Relaxed structures from a DFT study of a regular O atom near the interface of amorphous Al2O3 on amorphous In3GaZn2O8

They can include metastable forms and reference structures, such as a clean host or a free molecule. Learned potentials proposed many of the starting structures, and made any amorphous part.

A reaction's end (Al52Ga10HIn30O158Zn20, charge +1), relaxed in r2SCAN:
271
Lattice="11 0 0 0 11 0 0 0 26.1985" pbc="T T T"
O 0.585 10.073 0.143
In 8.422 3.469 0.2
O 7.534 9.479 0.298
O 5.557 7.081 0.617
Zn 3.548 0.332 0.732
In 2.627 3.578 0.667
O 9.32 5.126 0.982
O 5.877 3.141 1.14
Ga 5.725 5.165 1.051
In 3.463 7.384 1.074
O 1.296 7.579 1.111
Zn 7.472 0.415 1.164
In 9.305 8.953 1.218
O 3.816 5.151 1.43
In 0.191 5.838 1.531
O 8.883 2.132 1.736
O 3.244 9.658 1.701
Zn 10.841 2.177 1.872
O 3.272 1.951 1.978
Zn 1.3 9.745 1.977
O 0.951 3.789 2.286
O 5.96 0.103 2.421
O 9.398 7.353 2.495
O 8.863 10.498 2.57
O 0.811 0.658 2.733
Zn 8.434 5.601 2.656
In 5.324 2.067 2.808
O 6.514 5.566 2.765
O 3.916 7.224 3.135
Zn 4.137 5.141 3.421
Ga 2.328 1.438 3.53
In 4.277 9.388 3.53
Zn 8.772 2.733 3.57
O 0.587 6.396 3.643
O 0.214 9.292 3.632
Ga 10.222 10.903 3.796
O 7.115 1.929 4.02
O 9.43 4.475 4.024
O 4.713 3.489 4.228
Ga 10.203 7.603 4.169
O 6.152 8.867 4.185
In 7.207 10.667 4.201
O 3.618 0.312 4.277
Zn 2.331 7.047 4.309
In 0.648 4.31 4.362
O 10.02 1.545 4.588
In 6.449 6.843 4.582
O 2.655 5.215 4.82
O 1.799 2.501 4.934
O 8.546 7.119 5.099
O 2.97 8.654 5.213
Zn 1.208 9.392 5.375
O 9.003 10.2 5.426
In 6.303 2.888 5.669
O 6.868 4.978 5.697
O 10.877 8.022 5.928
O 6.4 0.413 6.044
Zn 4.351 0.442 6.061
In 8.97 4.979 6.096
In 3.178 3.844 6.202
O 0.111 4.792 6.329
O 5.163 6.895 6.262
In 9.161 1.083 6.481
Zn 1.226 1.528 6.584
O 4.534 2.311 6.635
O 8.132 2.957 6.782
O 1.197 10.596 6.834
In 8.942 8.384 6.887
Zn 0.422 6.503 7.12
In 3.908 8.22 7.134
Zn 5.886 5.479 7.341
O 10.647 1.944 7.542
O 4.309 10.259 7.623
O 9.41 6.391 7.698
O 2.145 2.821 7.755
O 1.817 7.722 7.882
O 7.211 8.719 7.975
O 4.199 4.688 8.073
In 6.449 10.734 8.053
Ga 0.962 9.437 8.217
O 8.388 0.523 8.374
In 4.014 2.53 8.724
O 10.201 9.122 8.77
O 5.968 1.701 8.936
In 7.789 2.772 8.882
O 6.848 4.826 8.935
In 0.398 3.016 9.114
O 4.409 7.993 9.243
Zn 8.665 5.582 9.291
O 9.463 3.834 9.727
Zn 2.293 7.488 9.834
O 1.828 9.634 9.841
In 6.588 8.138 9.916
In 3.967 10.085 9.869
O 3.279 1.054 10.005
In 4.827 5.211 10.058
In 9.292 0.083 10.178
O 6.095 10.178 10.186
Ga 10.172 8.044 10.341
O 10.881 1.341 10.399
O 1.845 3.748 10.403
O 8.52 7.195 10.423
O 0.539 6.894 10.623
Zn 1.52 0.43 10.672
O 4.637 3.255 10.728
Zn 5.968 1.65 10.938
O 7.97 1.668 10.88
O 3.216 6.309 11.075
O 6.029 6.486 11.177
O 9.867 9.517 11.504
Ga 3.009 2.764 11.58
In 9.246 2.954 11.873
In 1.433 5.315 11.865
O 3.741 9.544 11.996
Zn 7.884 6.388 12.162
O 2.111 1.307 12.327
In 4.502 7.489 12.305
O 10.845 4.028 12.456
O 7.974 4.535 12.617
O 5.3 1.251 12.685
O 6.256 8.596 12.669
Zn 5.518 10.367 12.783
O 2.894 4.086 12.863
O 10.013 1.415 13.296
Ga 9.921 8.983 13.29
O 8.709 7.577 13.5
Ga 0.834 1.475 13.599
In 2.45 9.5 13.62
O 0.621 8.397 13.713
O 3.388 7.566 13.994
O 0.926 5.674 14.061
Ga 5.89 2.074 14.194
O 5.681 3.922 14.238
Al 10.953 4.245 14.185
Al 7.525 4.23 14.296
Zn 3.852 4.517 14.361
O 7.7 2.43 14.473
In 7.144 8.553 14.566
O 1.288 10.968 14.552
O 6.356 10.501 14.655
O 0.908 2.892 14.765
O 9.389 9.944 14.805
Al 0.747 7.127 14.947
O 9.445 4.508 15.086
In 9.15 1.102 15.216
O 7.276 5.722 15.36
O 3.064 9.441 15.698
Al 3.637 7.692 15.831
O 5.235 1.613 15.919
O 4.034 5.811 15.877
O 10.207 7.291 15.865
O 5.614 7.724 15.911
Al 8.961 6.016 15.965
O 1.917 6.953 16.225
Al 1.806 10.566 16.236
Al 6.142 0.11 16.27
O 2.982 3.569 16.284
Al 9.754 8.998 16.301
Al 5.751 5.895 16.37
Al 1.21 2.677 16.531
O 8.07 8.491 16.615
O 10.372 2.091 16.725
Al 2.359 5.243 16.653
O 7.822 0.433 16.796
O 2.055 1.173 16.862
Al 4.518 2.91 16.938
O 0.267 9.783 16.918
O 0.612 4.375 17.046
O 5.708 4.226 17.215
Al 9.758 3.638 17.373
O 5.487 9.906 17.374
Al 6.512 8.328 17.46
O 8.883 5.23 17.562
O 8.02 2.944 17.813
O 3.852 7.826 17.822
O 6.59 6.459 17.947
Al 7.239 4.513 18.098
O 2.568 10.308 18.226
Al 7.897 1.288 18.337
Al 4.075 9.476 18.322
O 4.179 2.072 18.436
O 2.517 5.373 18.406
Al 2.517 1.177 18.699
Al 0.806 9.701 18.653
O 1.396 2.623 18.753
Al 2.671 7.042 18.861
Al 1.096 4.429 19.053
O 1.268 8.052 19.087
O 6.449 0.67 19.177
O 10.174 3.57 19.197
O 6.789 8.618 19.22
O 10.114 9.192 19.249
O 9.293 0.973 19.391
Al 10.865 1.92 19.527
O 0.765 0.28 19.565
O 0.057 5.798 19.617
Al 7.18 6.892 19.653
Al 5.037 1.615 19.94
O 7.465 4.807 19.858
Al 9.383 5.11 19.948
Al 10.626 7.538 19.862
O 8.899 6.888 19.962
O 4.501 9.467 20.12
Al 6.35 10.07 20.264
Al 9.455 10.438 20.267
O 3.322 0.972 20.413
O 3.429 6.878 20.443
O 1.913 4.318 20.791
O 5.913 6.48 20.846
O 5.894 2.914 20.919
O 7.942 10.261 21.072
Al 4.78 7.85 21.226
O 0.429 1.99 21.278
Al 6.091 4.732 21.275
O 5.532 0.441 21.411
Al 0.943 0.276 21.489
Al 2.958 5.558 21.501
O 2.064 9.898 21.544
Al 3.767 10.575 21.502
O 0.09 7.621 21.576
O 9.659 4.792 21.697
O 10.396 10.491 21.741
O 6.108 8.835 21.919
Al 1.416 3.182 22.036
O 4.358 4.66 22.13
Al 6.397 1.791 22.25
Al 0.117 5.91 22.298
Al 1.705 8.24 22.35
O 1.885 6.4 22.605
O 3.624 8.299 22.574
Al 7.508 9.52 22.606
O 8.117 2.137 22.74
Al 8.663 3.88 22.849
O 7.12 4.81 22.807
O 2.789 2.542 22.985
O 0.666 4.237 23.159
O 3.917 10.967 23.346
O 8.937 8.827 23.363
Al 10.407 9.893 23.367
O 1.055 0.503 23.474
Al 4.157 3.546 23.509
O 6.98 10.925 23.647
O 5.573 2.464 23.664
O 0.752 8.826 23.847
Al 2.666 1.048 23.933
O 10.293 6.221 23.899
O 4.981 6.348 24.099
Al 8.297 1.055 24.209
Al 4.114 7.824 24.191
Al 6.549 5.71 24.265
Al 5.332 10.726 24.413
O 9.777 0.149 24.514
O 9.338 3.802 24.485
Al 9.231 7.468 24.466
Al 10.869 4.698 24.617
O 7.553 7.085 24.85
O 5.327 9.02 24.84
Al 0.481 0.554 25.3
O 4.032 3.477 25.281
O 2.78 7.966 25.321
O 2.24 1.129 25.627
O 7.469 1.738 25.607
Al 5.656 2.546 25.596
O 6.642 4.558 25.605
Al 1.002 8.411 25.63
O 5.05 0.798 25.767
O 10.184 7.942 25.839
H 0.38 2.841 25.888
Al 6.519 8.198 25.878
O 0.961 4.64 25.971
O 10.843 2.052 26.071

A reaction's end (Al52Ga10HIn30O158Zn20, charge +1), relaxed in r2SCAN:
271
Lattice="11 0 0 0 11 0 0 0 26.1985" pbc="T T T"
O 0.26 9.997 0.217
In 8.248 3.533 0.322
O 7.608 9.556 0.253
O 5.541 7.219 0.648
In 2.607 3.723 0.71
Zn 3.603 0.293 0.758
O 5.997 3.192 1.121
O 9.303 5.052 1.14
Ga 5.75 5.308 1.056
In 3.454 7.449 1.119
O 1.288 7.69 1.148
In 9.416 8.999 1.083
Zn 7.535 0.414 1.16
O 3.873 5.23 1.447
In 0.135 5.946 1.441
O 9.022 2.094 1.66
Zn 10.951 2.332 1.671
O 3.259 9.652 1.755
O 3.297 1.988 1.909
Zn 1.318 9.704 1.956
O 1.007 3.88 2.279
O 5.984 0.13 2.389
O 9.45 7.428 2.422
O 0.844 0.735 2.598
O 8.866 10.479 2.564
In 5.367 2.094 2.761
O 6.526 5.643 2.774
Zn 8.459 5.673 2.765
O 3.915 7.246 3.185
Zn 4.164 5.171 3.444
Ga 2.344 1.498 3.475
Zn 8.86 2.698 3.511
Ga 10.312 0.017 3.587
O 0.577 6.449 3.625
O 0.24 9.377 3.645
In 4.252 9.402 3.601
O 7.171 1.951 3.975
O 9.443 4.445 4.051
Ga 10.205 7.677 4.133
O 4.733 3.485 4.177
O 6.133 8.909 4.234
In 7.235 10.681 4.194
O 3.576 0.339 4.271
In 0.65 4.373 4.335
Zn 2.308 7.073 4.326
O 10.035 1.49 4.599
In 6.429 6.878 4.601
O 2.667 5.238 4.822
O 1.781 2.53 4.899
O 8.551 7.107 5.025
O 2.932 8.678 5.252
Zn 1.173 9.451 5.401
O 8.881 10.155 5.546
In 6.305 2.882 5.629
O 6.859 4.987 5.695
O 10.854 8.054 5.915
O 6.358 0.473 6.02
Zn 4.323 0.483 6.053
In 8.97 4.952 6.094
In 3.124 3.872 6.225
O 0.13 4.814 6.327
O 5.149 6.906 6.283
In 9.149 1.043 6.48
Zn 1.182 1.557 6.54
O 4.512 2.36 6.613
O 8.121 2.941 6.77
In 8.897 8.39 6.858
O 1.17 10.63 6.878
Zn 0.397 6.536 7.096
In 3.886 8.231 7.149
Zn 5.866 5.461 7.332
O 10.611 1.988 7.51
O 4.301 10.28 7.619
O 9.371 6.399 7.673
O 2.121 2.809 7.759
O 1.786 7.735 7.9
O 7.179 8.718 7.987
In 6.439 10.738 8.026
O 4.166 4.697 8.077
Ga 0.931 9.447 8.238
O 8.368 0.539 8.4
In 4.005 2.52 8.704
O 10.175 9.128 8.802
O 5.953 1.696 8.93
In 7.784 2.763 8.871
O 6.827 4.808 8.93
In 0.369 3.013 9.102
Zn 8.635 5.586 9.273
O 4.384 8.003 9.255
O 9.442 3.844 9.745
Zn 2.268 7.484 9.846
In 6.569 8.137 9.916
O 1.812 9.635 9.86
In 3.952 10.094 9.861
O 3.252 1.062 9.999
In 4.803 5.203 10.046
In 9.259 0.072 10.202
O 6.081 10.182 10.203
O 10.848 1.341 10.399
O 1.782 3.748 10.421
O 8.502 7.183 10.434
Ga 10.152 8.04 10.358
Zn 1.491 0.431 10.663
O 4.611 3.248 10.72
O 0.521 6.897 10.665
Zn 5.952 1.65 10.925
O 7.955 1.68 10.904
O 3.193 6.291 11.075
O 6.021 6.462 11.164
O 9.841 9.504 11.536
Ga 2.976 2.759 11.555
In 9.243 2.958 11.888
In 1.401 5.305 11.892
O 3.755 9.515 11.984
Zn 7.872 6.387 12.171
O 2.096 1.301 12.315
In 4.502 7.459 12.29
O 10.801 4.048 12.543
O 5.313 1.212 12.673
O 7.993 4.55 12.699
O 6.274 8.55 12.667
Zn 5.545 10.328 12.723
O 2.866 4.065 12.857
O 10.016 1.393 13.315
Ga 9.928 8.95 13.312
O 8.72 7.54 13.54
Ga 0.842 1.448 13.606
In 2.463 9.458 13.599
O 0.628 8.36 13.727
O 3.4 7.531 13.985
O 0.953 5.641 14.126
Ga 5.895 2.003 14.193
O 5.638 3.858 14.248
Al 7.428 4.193 14.316
Al 10.969 4.223 14.274
Zn 3.814 4.466 14.366
O 7.7 2.416 14.497
O 1.317 10.929 14.528
In 7.153 8.543 14.568
O 6.346 10.476 14.642
O 0.906 2.84 14.8
O 9.386 9.91 14.831
Al 0.768 7.112 14.978
In 9.17 1.077 15.225
O 9.532 4.442 15.34
O 7.293 5.651 15.415
O 3.126 9.42 15.674
Al 3.663 7.67 15.818
O 5.239 1.575 15.921
O 4.05 5.795 15.866
O 10.239 7.267 15.906
O 5.639 7.691 15.921
Al 8.947 6.047 16.051
O 1.954 6.965 16.242
Al 1.866 10.541 16.202
Al 6.133 0.068 16.263
O 3.011 3.562 16.259
Al 9.779 8.973 16.328
Al 5.747 5.873 16.399
Al 1.272 2.656 16.563
Al 2.391 5.246 16.645
O 8.1 8.392 16.626
O 7.818 0.401 16.761
O 2.132 1.145 16.814
O 10.416 2.042 16.805
Al 4.532 2.889 16.922
O 0.324 9.757 16.868
O 0.665 4.388 17
Al 9.758 3.676 17.213
O 5.7 4.211 17.232
O 5.518 9.858 17.383
Al 6.533 8.284 17.481
O 8.023 2.953 17.746
O 8.886 5.267 17.675
O 3.894 7.772 17.869
O 6.587 6.431 17.982
Al 7.221 4.495 18.125
O 2.622 10.281 18.189
Al 7.875 1.29 18.279
Al 4.104 9.428 18.332
O 4.197 2.079 18.427
O 2.55 5.346 18.407
O 1.429 2.617 18.64
Al 0.855 9.679 18.593
Al 2.553 1.159 18.661
Al 1.069 4.435 18.946
Al 2.695 7.004 18.913
O 6.441 0.68 19.138
O 10.207 3.565 19.09
O 1.308 8.056 19.081
O 10.105 9.169 19.13
O 6.81 8.592 19.239
O 9.277 0.905 19.273
Al 10.835 1.853 19.264
O 0.801 0.267 19.442
O 0.014 5.85 19.407
Al 9.391 5.114 19.744
Al 7.174 6.868 19.707
Al 10.629 7.551 19.775
Al 5.051 1.635 19.938
O 7.486 4.797 19.883
O 8.903 6.865 20.078
O 4.509 9.431 20.138
Al 9.433 10.398 20.191
Al 6.347 10.068 20.256
O 3.325 0.978 20.376
O 3.329 6.814 20.555
O 1.662 4.346 20.778
O 5.876 2.941 20.936
O 5.86 6.453 20.853
O 7.939 10.248 21.039
O 0.241 1.939 21.07
Al 6.05 4.724 21.333
Al 4.741 7.808 21.303
Al 0.927 0.31 21.378
O 5.559 0.472 21.372
Al 3.779 10.601 21.441
O 0.097 7.726 21.486
O 2.075 9.923 21.498
O 9.973 4.577 21.608
Al 2.783 5.466 21.587
O 10.406 10.455 21.634
Al 0.445 3.493 21.704
O 6.097 8.831 21.971
O 4.235 4.605 22.189
Al 6.457 1.823 22.265
Al 10.9 6.18 22.324
Al 1.695 8.273 22.33
O 3.537 8.234 22.611
Al 7.516 9.578 22.613
O 1.653 6.301 22.689
O 8.141 2.337 22.755
O 7.125 4.926 22.827
Al 8.763 4.202 23.042
O 2.806 2.374 23.232
Al 10.462 10.046 23.332
O 3.964 10.888 23.258
O 0.963 0.431 23.362
H 1.899 2.904 23.359
O 0.748 3.63 23.393
O 8.967 8.955 23.398
O 9.627 6.063 23.505
O 7.006 0.063 23.578
Al 4.136 3.485 23.578
O 5.587 2.476 23.681
O 0.718 8.821 23.825
Al 2.602 0.749 23.909
O 4.923 6.404 24.085
Al 8.335 1.255 24.2
Al 4.093 7.892 24.238
Al 6.507 5.839 24.27
Al 9.147 7.476 24.387
Al 5.364 10.788 24.36
O 9.779 0.289 24.519
O 9.355 3.661 24.643
O 7.468 7.238 24.832
O 5.315 9.1 24.844
Al 0.095 3.729 25.005
Al 0.434 0.541 25.385
O 4.048 3.488 25.357
O 2.753 8.009 25.351
O 2.24 0.474 25.568
O 7.433 1.776 25.624
Al 5.632 2.513 25.618
O 6.655 4.751 25.64
Al 0.964 8.364 25.604
O 5.029 0.806 25.74
O 10.229 7.686 25.742
O 0.321 2.224 25.932
Al 6.51 8.32 25.903
O 1.048 4.865 25.96

A reaction's end (Al52Ga10HIn30O158Zn20, charge +1), relaxed in r2SCAN:
271
Lattice="11 0 0 0 11 0 0 0 26.1985" pbc="T T T"
O 0.679 10.096 0.12
In 8.463 3.46 0.222
O 7.433 9.396 0.291
O 5.52 7.02 0.6
Zn 3.507 0.322 0.736
In 2.638 3.56 0.664
Zn 6.852 0.194 0.826
O 9.325 5.216 0.891
O 5.855 3.119 1.148
Ga 5.714 5.131 1.072
In 3.435 7.365 1.074
O 1.269 7.567 1.091
In 9.217 8.988 1.266
O 3.808 5.128 1.444
In 0.205 5.818 1.542
O 3.235 9.637 1.691
O 9.018 2.321 1.806
Zn 10.908 2.215 1.876
O 3.267 1.936 1.983
Zn 1.287 9.739 1.978
O 1.004 3.831 2.304
O 5.822 0.068 2.455
O 9.366 7.377 2.519
Zn 8.463 5.593 2.621
O 8.844 10.514 2.614
O 0.815 0.666 2.734
In 5.306 2.08 2.835
O 6.54 5.551 2.752
O 3.906 7.221 3.128
Zn 4.109 5.152 3.435
Ga 2.322 1.437 3.546
In 4.29 9.399 3.52
Zn 8.776 2.748 3.628
O 0.585 6.413 3.644
O 0.224 9.302 3.637
Ga 10.228 10.917 3.791
O 7.103 1.916 4.001
O 9.444 4.51 4.035
O 6.175 8.858 4.144
O 4.707 3.507 4.246
Ga 10.198 7.615 4.178
In 7.229 10.667 4.169
O 3.588 0.302 4.298
Zn 2.325 7.065 4.315
In 0.651 4.33 4.382
O 10.03 1.542 4.619
In 6.47 6.839 4.574
O 2.648 5.237 4.846
O 1.799 2.515 4.939
O 8.55 7.123 5.124
O 2.988 8.659 5.216
Zn 1.222 9.399 5.374
O 9.005 10.19 5.457
In 6.315 2.87 5.677
O 6.872 4.965 5.693
O 10.89 8.027 5.931
O 6.396 0.4 6.026
Zn 4.349 0.435 6.065
In 8.971 5 6.104
In 3.191 3.846 6.203
O 5.189 6.907 6.26
O 0.109 4.791 6.353
In 9.176 1.066 6.499
Zn 1.231 1.533 6.587
O 4.539 2.306 6.636
O 8.146 2.948 6.78
O 1.219 10.6 6.835
In 8.946 8.4 6.895
Zn 0.426 6.51 7.127
In 3.92 8.218 7.137
Zn 5.895 5.481 7.336
O 10.66 1.912 7.574
O 4.313 10.26 7.632
O 9.418 6.408 7.711
O 2.151 2.829 7.755
O 1.827 7.727 7.886
O 7.216 8.725 7.995
In 6.449 10.736 8.048
O 4.209 4.693 8.071
Ga 0.971 9.442 8.216
O 8.384 0.523 8.385
In 4.018 2.535 8.724
O 10.211 9.134 8.776
O 5.972 1.705 8.929
In 7.794 2.775 8.881
O 6.855 4.828 8.933
In 0.405 3.025 9.116
Zn 8.668 5.59 9.295
O 4.412 7.998 9.251
O 9.468 3.84 9.724
Zn 2.304 7.491 9.835
O 1.83 9.644 9.845
In 6.593 8.152 9.934
In 3.966 10.092 9.871
O 3.278 1.065 10.012
In 4.84 5.213 10.057
In 9.301 0.087 10.18
O 6.089 10.194 10.196
Ga 10.18 8.049 10.341
O 10.878 1.359 10.424
O 1.853 3.748 10.404
O 8.527 7.201 10.431
O 0.55 6.901 10.628
Zn 1.517 0.437 10.673
O 4.646 3.258 10.728
Zn 5.974 1.645 10.932
O 7.973 1.671 10.879
O 3.224 6.308 11.077
O 6.035 6.489 11.182
O 9.873 9.52 11.508
Ga 3.018 2.757 11.577
In 9.256 2.956 11.863
In 1.443 5.315 11.863
O 3.741 9.547 12
Zn 7.891 6.385 12.162
O 2.116 1.304 12.332
In 4.504 7.493 12.306
O 10.846 4.043 12.45
O 7.976 4.532 12.612
O 5.3 1.257 12.682
O 6.26 8.601 12.663
Zn 5.519 10.372 12.776
O 2.896 4.079 12.863
O 10.011 1.421 13.298
Ga 9.923 8.983 13.291
O 8.711 7.577 13.504
Ga 0.832 1.475 13.596
In 2.45 9.506 13.623
O 0.623 8.398 13.719
O 3.391 7.573 13.997
O 0.937 5.673 14.07
Ga 5.888 2.081 14.189
O 5.683 3.929 14.237
Al 10.953 4.251 14.179
Al 7.53 4.233 14.292
Zn 3.853 4.524 14.354
O 7.696 2.434 14.479
In 7.144 8.554 14.562
O 1.283 10.971 14.557
O 6.355 10.5 14.652
O 0.903 2.895 14.76
O 9.389 9.945 14.806
Al 0.748 7.129 14.951
O 9.443 4.516 15.072
In 9.146 1.103 15.213
O 7.276 5.727 15.356
O 3.058 9.444 15.706
Al 3.636 7.695 15.832
O 5.231 1.614 15.914
O 4.033 5.812 15.876
O 10.207 7.293 15.869
O 5.612 7.727 15.911
Al 8.961 6.016 15.96
O 1.917 6.955 16.232
Al 1.797 10.57 16.24
Al 6.139 0.112 16.265
O 2.979 3.569 16.281
Al 9.751 8.999 16.302
Al 5.751 5.896 16.366
Al 1.204 2.678 16.521
O 8.067 8.495 16.615
O 10.368 2.092 16.724
Al 2.36 5.243 16.651
O 7.818 0.433 16.796
O 2.048 1.178 16.866
Al 4.517 2.913 16.931
O 0.261 9.786 16.926
O 0.61 4.369 17.051
O 5.708 4.228 17.212
Al 9.754 3.633 17.383
O 5.482 9.91 17.372
Al 6.508 8.331 17.457
O 8.879 5.226 17.555
O 8.016 2.941 17.818
O 3.85 7.83 17.823
O 6.589 6.46 17.945
Al 7.238 4.514 18.094
O 2.561 10.317 18.233
Al 7.895 1.284 18.337
Al 4.067 9.481 18.316
O 4.179 2.077 18.43
O 2.516 5.371 18.405
Al 2.518 1.186 18.699
Al 0.802 9.706 18.663
O 1.392 2.621 18.772
Al 2.665 7.043 18.857
Al 1.087 4.432 19.044
O 1.27 8.059 19.098
O 6.446 0.668 19.179
O 10.166 3.568 19.206
O 6.783 8.619 19.218
O 10.111 9.188 19.257
O 9.287 0.973 19.397
Al 10.861 1.919 19.539
O 0.75 0.275 19.588
O 0.041 5.805 19.575
Al 7.178 6.895 19.649
Al 5.037 1.614 19.933
O 7.465 4.807 19.856
Al 10.623 7.535 19.862
Al 9.383 5.116 19.952
O 8.893 6.892 19.975
O 4.495 9.469 20.116
Al 6.347 10.07 20.262
Al 9.458 10.438 20.273
O 3.328 0.976 20.407
O 3.424 6.877 20.44
O 1.884 4.337 20.796
O 5.912 6.481 20.841
O 5.895 2.911 20.91
O 7.94 10.255 21.071
Al 4.775 7.851 21.215
O 0.409 1.992 21.293
Al 6.091 4.731 21.258
O 5.534 0.438 21.415
Al 0.925 0.277 21.515
Al 2.952 5.56 21.499
Al 3.761 10.578 21.492
O 0.094 7.604 21.579
O 2.06 9.906 21.552
O 9.665 4.806 21.708
O 10.384 10.478 21.762
O 6.097 8.838 21.915
Al 1.395 3.194 22.037
O 4.358 4.658 22.115
Al 6.4 1.793 22.238
Al 0.122 5.915 22.339
Al 1.703 8.242 22.349
O 1.895 6.402 22.622
O 3.619 8.297 22.566
Al 7.504 9.505 22.598
O 8.119 2.123 22.738
Al 8.67 3.867 22.843
O 7.118 4.782 22.792
O 2.787 2.56 22.962
O 0.658 4.243 23.176
O 3.914 10.98 23.345
O 8.913 8.789 23.363
Al 10.374 9.852 23.38
O 1.065 0.526 23.472
Al 4.159 3.547 23.495
O 5.566 2.444 23.658
O 6.989 10.899 23.663
O 0.747 8.823 23.843
Al 2.67 1.076 23.914
O 10.312 6.233 23.951
O 4.985 6.325 24.093
Al 8.307 1.048 24.213
Al 4.084 7.785 24.176
Al 6.543 5.656 24.255
Al 5.325 10.691 24.377
O 9.781 0.13 24.515
O 9.333 3.79 24.482
Al 9.216 7.458 24.506
Al 10.861 4.689 24.644
O 7.544 7.025 24.849
O 5.3 8.986 24.814
Al 0.502 0.553 25.286
O 4.041 3.46 25.268
O 2.763 7.935 25.312
O 2.284 1.164 25.613
O 7.474 1.731 25.614
Al 5.693 2.598 25.578
O 6.624 4.485 25.584
Al 0.991 8.425 25.631
O 5.143 0.728 25.812
Al 6.464 8.105 25.831
O 10.133 8.065 25.847
H 0.407 2.83 25.865
O 0.975 4.61 25.974
O 10.87 2.043 26.056
